Relaxed crystal structures

InAlSe3 (Cc), relaxed in r2SCAN:
{"group": "Cc", "cell": {"a": 12.131, "b": 6.951, "c": 7.638, "beta": 121.65}, "sites": [["Al", "4a", 0.125, 0.0873, 0.37], ["In", "4a", 0.4669, 0.0686, 0.3958], ["Se", "4a", -0.0046, 0.0606, -0.0061], ["Se", "4a", 0.3151, 0.1107, -0.0114], ["Se", "4a", 0.6744, 0.0931, -0.0288]]}

InAlSe3 (Cc), relaxed in r2SCAN:
{"group": "Cc", "cell": {"a": 12.296, "b": 7.045, "c": 7.526, "beta": 123.55}, "sites": [["Al", "4a", 0.125, 0.0772, 0.37], ["In", "4a", 0.4826, 0.0733, 0.4596], ["Se", "4a", -0.0105, 0.0448, -0.0163], ["Se", "4a", 0.317, 0.1097, 0.0119], ["Se", "4a", 0.6566, 0.0878, -0.0889]]}

Al3PSe3 (Cmc21), relaxed in r2SCAN:
{"group": "Cmc2_1", "cell": {"a": 7.689, "b": 13.477, "c": 6.363}, "sites": [["Al", "4a", 0, 0.5822, 0.372], ["Al", "8b", 0.2602, 0.3354, 0.3746], ["P", "4a", 0, 0.5849, -0.0037], ["Se", "4a", 0, 0.0783, -0.0017], ["Se", "8b", 0.2632, 0.3366, -0.0112]]}

In2AlI5 (C2/m), relaxed in r2SCAN:
{"group": "C2/m", "cell": {"a": 19.428, "b": 8.193, "c": 9.678, "beta": 111.02}, "sites": [["In", "4i", 0.1458, 0, 0.1055], ["In", "4i", 0.5115, 0, 0.2707], ["Al", "4i", 0.1741, 0, 0.6419], ["I", "4i", 0.0727, 0, 0.3865], ["I", "4i", 0.2984, 0, 0.6083], ["I", "8j", 0.1617, 0.2516, 0.787], ["I", "4g", 0, 0.256, 0]]}

InAlI3 (P21/c), relaxed in r2SCAN:
{"group": "P2_1/n", "cell": {"a": 11.442, "b": 9.183, "c": 7.919, "beta": 92.25}, "sites": [["In", "4e", 0.2345, 0.3699, 0.9587], ["Al", "4e", 0.0594, 0.4035, 0.4315], ["I", "4e", 0.2665, 0.5011, 0.3655], ["I", "4e", 0.9621, 0.3099, 0.1488], ["I", "4e", 0.0771, 0.1781, 0.6313]]}

Al17Si2P17 (R3m), relaxed in r2SCAN:
{"group": "R3m", "cell": {"a": 11.601, "c": 19.073}, "sites": [["Si", "3a", 0, 0, 0.0004], ["Si", "3a", 0, 0, 0.1219], ["Al", "3a", 0, 0, 0.3333], ["Al", "3a", 0, 0, 0.6667], ["Al", "18c", 0.3339, 0.0013, 0.0013], ["Al", "9b", 0.1117, 0.2234, 0.1662], ["Al", "9b", 0.4444, 0.8888, 0.1666], ["Al", "9b", 0.7776, 0.5552, 0.1658], ["P", "3a", 0, 0, 0.4584], ["P", "3a", 0, 0, 0.7913], ["P", "18c", 0.3346, -0.0003, 0.1257], ["P", "9b", 0.1114, 0.2228, 0.2919], ["P", "9b", 0.4444, 0.8888, 0.2917], ["P", "9b", 0.7743, 0.5486, 0.2917]]}

Al35Si2P35 (P3m1), relaxed in r2SCAN:
{"group": "P3m1", "cell": {"a": 11.601, "c": 12.71}, "sites": [["Si", "1a", 0, 0, 0.0005], ["Si", "1a", 0, 0, 0.1828], ["Al", "1b", "1/3", "2/3", 0.0012], ["Al", "1c", "2/3", "1/3", 0.0018], ["Al", "6e", 0.3335, 0.0014, 0.0017], ["Al", "1a", 0, 0, 0.4968], ["Al", "1b", "1/3", "2/3", 0.4997], ["Al", "1c", "2/3", "1/3", 0.4997], ["Al", "6e", 0.333, -0.0003, 0.5001], ["Al", "3d", 0.112, 0.224, 0.2487], ["Al", "3d", 0.4445, 0.889, 0.2502], ["Al", "3d", 0.7781, 0.5562, 0.2502], ["Al", "3d", 0.1105, 0.221, 0.748], ["Al", "3d", 0.4443, 0.8886, 0.7501], ["Al", "3d", 0.7777, 0.5554, 0.7501], ["P", "1b", "1/3", "2/3", 0.1881], ["P", "1c", "2/3", "1/3", 0.1885], ["P", "6e", 0.3349, -0.0003, 0.1879], ["P", "1a", 0, 0, 0.6848], ["P", "1b", "1/3", "2/3", 0.6873], ["P", "1c", "2/3", "1/3", 0.6873], ["P", "6e", 0.3335, 0.0001, 0.6878], ["P", "3d", 0.1116, 0.2232, 0.437], ["P", "3d", 0.4445, 0.889, 0.4377], ["P", "3d", 0.7779, 0.5558, 0.4377], ["P", "3d", 0.1075, 0.215, 0.9368], ["P", "3d", 0.4444, 0.8888, 0.9375], ["P", "3d", 0.7776, 0.5552, 0.9375]]}

Al17P18H3 (R3m), relaxed in r2SCAN:
{"group": "R3m", "cell": {"a": 11.637, "c": 19.122}, "sites": [["Al", "3a", 0, 0, 0], ["Al", "3a", 0, 0, 0.3333], ["Al", "9b", 0.1064, 0.8936, 0.8318], ["Al", "9b", 0.1111, 0.8889, 0.1664], ["Al", "9b", 0.1122, 0.8878, 0.4964], ["Al", "18c", 0.0049, 0.3343, 0.0008], ["P", "3a", 0, 0, 0.1249], ["P", "3a", 0, 0, 0.4589], ["P", "3a", 0, 0, 0.7849], ["P", "9b", 0.1111, 0.8889, 0.2915], ["P", "9b", 0.1108, 0.8892, 0.9573], ["P", "9b", 0.1201, 0.8799, 0.6211], ["P", "18c", 0.0019, 0.3334, 0.7915], ["H", "9b", 0.056, 0.944, 0.6506]]}

In6Al29P36H3 (P3m1), relaxed in r2SCAN:
{"group": "P3m1", "cell": {"a": 11.771, "c": 12.864}, "sites": [["H", "3d", 0.0584, 0.1168, 0.9839], ["Al", "1b", "1/3", "2/3", 0.0009], ["Al", "1c", "2/3", "1/3", -0.0008], ["Al", "6e", 0.3433, 0.0036, 0.0036], ["Al", "1a", 0, 0, 0.5026], ["Al", "1b", "1/3", "2/3", 0.4999], ["Al", "1c", "2/3", "1/3", 0.499], ["Al", "6e", 0.3366, 0.0015, 0.4986], ["In", "3d", 0.1081, 0.2162, 0.2496], ["Al", "3d", 0.4443, 0.8886, 0.2503], ["Al", "3d", 0.7751, 0.5502, 0.25], ["In", "3d", 0.1152, 0.2304, 0.7486], ["Al", "3d", 0.4446, 0.8892, 0.749], ["Al", "3d", 0.7753, 0.5506, 0.7498], ["P", "1a", 0, 0, 0.1622], ["P", "1b", "1/3", "2/3", 0.1872], ["P", "1c", "2/3", "1/3", 0.1854], ["P", "6e", 0.3455, 0.0065, 0.1872], ["P", "1a", 0, 0, 0.6856], ["P", "1b", "1/3", "2/3", 0.6872], ["P", "1c", "2/3", "1/3", 0.6859], ["P", "6e", 0.3477, 0.0078, 0.6836], ["P", "3d", 0.1116, 0.2232, 0.4483], ["P", "3d", 0.4437, 0.8874, 0.4363], ["P", "3d", 0.7773, 0.5546, 0.436], ["P", "3d", 0.1232, 0.2464, 0.9452], ["P", "3d", 0.4437, 0.8874, 0.9356], ["P", "3d", 0.7775, 0.555, 0.9363]]}

Al35P36H3 (P3m1), relaxed in r2SCAN:
{"group": "P3m1", "cell": {"a": 11.618, "c": 12.726}, "sites": [["H", "3d", 0.0558, 0.1116, 0.9769], ["Al", "1b", "1/3", "2/3", 0.0014], ["Al", "1c", "2/3", "1/3", 0.0005], ["Al", "6e", 0.3382, 0.0018, 0.0033], ["Al", "1a", 0, 0, 0.4998], ["Al", "1b", "1/3", "2/3", 0.5], ["Al", "1c", "2/3", "1/3", 0.4999], ["Al", "6e", 0.3333, 0, 0.4989], ["Al", "3d", 0.1063, 0.2126, 0.2494], ["Al", "3d", 0.4445, 0.889, 0.2503], ["Al", "3d", 0.7778, 0.5556, 0.2498], ["Al", "3d", 0.112, 0.224, 0.7457], ["Al", "3d", 0.4446, 0.8892, 0.7497], ["Al", "3d", 0.7777, 0.5554, 0.7499], ["P", "1a", 0, 0, 0.1777], ["P", "1b", "1/3", "2/3", 0.1879], ["P", "1c", "2/3", "1/3", 0.1873], ["P", "6e", 0.3319, -0.0007, 0.1893], ["P", "1a", 0, 0, 0.6891], ["P", "1b", "1/3", "2/3", 0.6877], ["P", "1c", "2/3", "1/3", 0.6875], ["P", "6e", 0.3345, 0.0006, 0.6862], ["P", "3d", 0.1111, 0.2222, 0.4378], ["P", "3d", 0.4443, 0.8886, 0.4374], ["P", "3d", 0.7776, 0.5552, 0.4371], ["P", "3d", 0.1202, 0.2404, 0.9329], ["P", "3d", 0.4442, 0.8884, 0.9373], ["P", "3d", 0.7778, 0.5556, 0.9374]]}

Al17P18H3 (Cm), relaxed in r2SCAN:
{"group": "Cm", "cell": {"a": 20.146, "b": 11.639, "c": 9.242, "beta": 136.37}, "sites": [["Al", "2a", 0.3333, 0, 0], ["Al", "2a", 0.6666, 0, -0.0001], ["Al", "4b", 0.0011, 0.3365, -0.002], ["Al", "4b", 0.3322, 0.3334, 0.0038], ["Al", "4b", 0.6623, 0.3412, -0.0082], ["Al", "2a", 0.2823, 0, 0.5032], ["Al", "2a", 0.6106, 0, 0.4976], ["Al", "2a", 0.9504, 0, 0.516], ["Al", "4b", 0.2737, 0.3318, 0.4869], ["Al", "4b", 0.6112, 0.3297, 0.5044], ["Al", "4b", 0.9442, 0.3332, 0.499], ["P", "2a", 0.1361, 0, 0.4062], ["P", "2a", 0.4584, 0, 0.374], ["P", "2a", 0.7928, 0, 0.3752], ["P", "4b", 0.1235, 0.3331, 0.3707], ["P", "4b", 0.4583, 0.3344, 0.3758], ["P", "4b", 0.7903, 0.3343, 0.3679], ["P", "2a", 0.0653, 0, -0.1196], ["P", "2a", 0.4034, 0, -0.1244], ["P", "2a", 0.7354, 0, -0.1275], ["P", "4b", 0.0703, 0.3322, -0.1264], ["P", "4b", -0.1062, 0.18, -0.1388], ["P", "4b", 0.7365, 0.3331, -0.1236], ["H", "4b", -0.0469, 0.0844, -0.075], ["H", "2a", 0.0679, 0, 0.1853]]}

Al17P18H3 (Cm), relaxed in r2SCAN:
{"group": "Cm", "cell": {"a": 20.202, "b": 11.664, "c": 10.996, "beta": 144.76}, "sites": [["Al", "2a", 0.3333, 0, 0], ["Al", "2a", 0.6668, 0, 0.0014], ["Al", "4b", 0.0005, 0.338, 0.0043], ["Al", "4b", 0.3343, 0.3297, 0.0062], ["Al", "4b", 0.6706, 0.3329, 0.0036], ["Al", "2a", 0.3269, 0, 0.4975], ["Al", "2a", 0.6628, 0, 0.4928], ["Al", "2a", -0.0001, 0, 0.4995], ["Al", "4b", 0.3288, 0.3323, 0.4902], ["Al", "4b", 0.6681, 0.3407, 0.4989], ["Al", "4b", 0.0002, 0.3329, 0.5009], ["P", "2a", 0.1582, 0, 0.357], ["P", "2a", 0.4989, 0, 0.3746], ["P", "2a", 0.8337, 0, 0.3757], ["P", "4b", 0.1671, 0.3319, 0.3778], ["P", "4b", 0.5023, 0.3333, 0.3793], ["P", "4b", 0.8337, 0.3355, 0.3763], ["P", "2a", 0.1664, 0, -0.1256], ["P", "2a", 0.5, 0, -0.1254], ["P", "2a", -0.1801, 0, -0.1332], ["P", "4b", 0.1668, 0.3339, -0.1241], ["P", "4b", -0.0001, 0.1811, -0.1351], ["P", "4b", 0.8333, 0.3331, -0.1241], ["H", "2a", -0.077, 0, -0.0456], ["H", "4b", 0.0069, 0.0848, -0.0474]]}
